Relaxed crystal structures

CaGe2 (R-3m), relaxed in r2SCAN+rVV10:
{"group": "R-3m", "cell": {"a": 3.957, "c": 15.652}, "sites": [["Ca", "3a", 0, 0, 0], ["Ge", "6c", 0, 0, 0.2018]]}

CaSn2 (R-3m), relaxed in r2SCAN+rVV10:
{"group": "R-3m", "cell": {"a": 4.441, "c": 16.352}, "sites": [["Ca", "3a", 0, 0, 0], ["Sn", "6c", 0, 0, 0.208]]}

CaSn2 (R-3m), relaxed in PBEsol:
{"group": "R-3m", "cell": {"a": 4.421, "c": 16.233}, "sites": [["Ca", "3a", 0, 0, 0], ["Sn", "6c", 0, 0, 0.2086]]}

CaPb2 (R-3m), relaxed in r2SCAN+rVV10:
{"group": "R-3m", "cell": {"a": 4.636, "c": 16.074}, "sites": [["Ca", "3a", 0, 0, 0], ["Pb", "6c", 0, 0, 0.2129]]}

CaSn2 (P63mc), relaxed in r2SCAN+rVV10:
{"group": "P6_3mc", "cell": {"a": 4.473, "c": 10.533}, "sites": [["Ca", "2b", "1/3", "2/3", 0], ["Sn", "2b", "1/3", "2/3", 0.6774], ["Sn", "2a", 0, 0, 0.3024]]}

CaSn2 (Cmcm), relaxed in r2SCAN+rVV10:
{"group": "Cmcm", "cell": {"a": 4.67, "b": 15.987, "c": 4.365}, "sites": [["Ca", "4c", 0, 0.0938, 0.25], ["Sn", "4c", 0, 0.4345, 0.25], ["Sn", "4c", 0, 0.7405, 0.25]]}

CaSn2 (C2/m), relaxed in r2SCAN+rVV10:
{"group": "C2/m", "cell": {"a": 10.651, "b": 4.74, "c": 6.702, "beta": 108.54}, "sites": [["Ca", "4i", 0.3487, 0, 0.1868], ["Sn", "2a", 0, 0, 0], ["Sn", "2c", 0, 0, 0.5], ["Sn", "4i", 0.3289, 0, 0.6704]]}
